Relaxed surfaces of Ca2CuO2Cl2 (I4/mmm)

Miller indices refer to the conventional cell with roughly a = 3.9 Å, c = 15.0 Å. A slab's termination, or an adsorbate's site, needn't be the most stable one. Unless it was free, the lattice is the bulk crystal's, which may come from another functional.

A (001) slab (8 Ca, 8 Cl, 4 Cu and 8 O atoms), relaxed in r2SCAN+rVV10:
28
Lattice="5.4272 0 0 0 5.4272 0 0 0 27.9654" pbc="T T F"
Cl 0 0 7.448
Cl 2.714 2.714 7.448
Ca 2.714 0 8.7
Ca 0 2.714 8.7
Cu 0 0 10.221
O 1.357 1.357 10.242
O 4.07 1.357 10.242
Cu 2.714 2.714 10.221
O 1.357 4.07 10.242
O 4.07 4.07 10.242
Ca 2.714 0 11.804
Ca 0 2.714 11.804
Cl 0 0 12.973
Cl 2.714 2.714 12.973
Cl 2.714 0 14.992
Cl 0 2.714 14.992
Ca 0 0 16.161
Ca 2.714 2.714 16.161
Cu 2.714 0 17.745
O 1.357 1.357 17.724
O 4.07 1.357 17.724
Cu 0 2.714 17.745
O 1.357 4.07 17.724
O 4.07 4.07 17.724
Ca 0 0 19.265
Ca 2.714 2.714 19.265
Cl 2.714 0 20.517
Cl 0 2.714 20.517
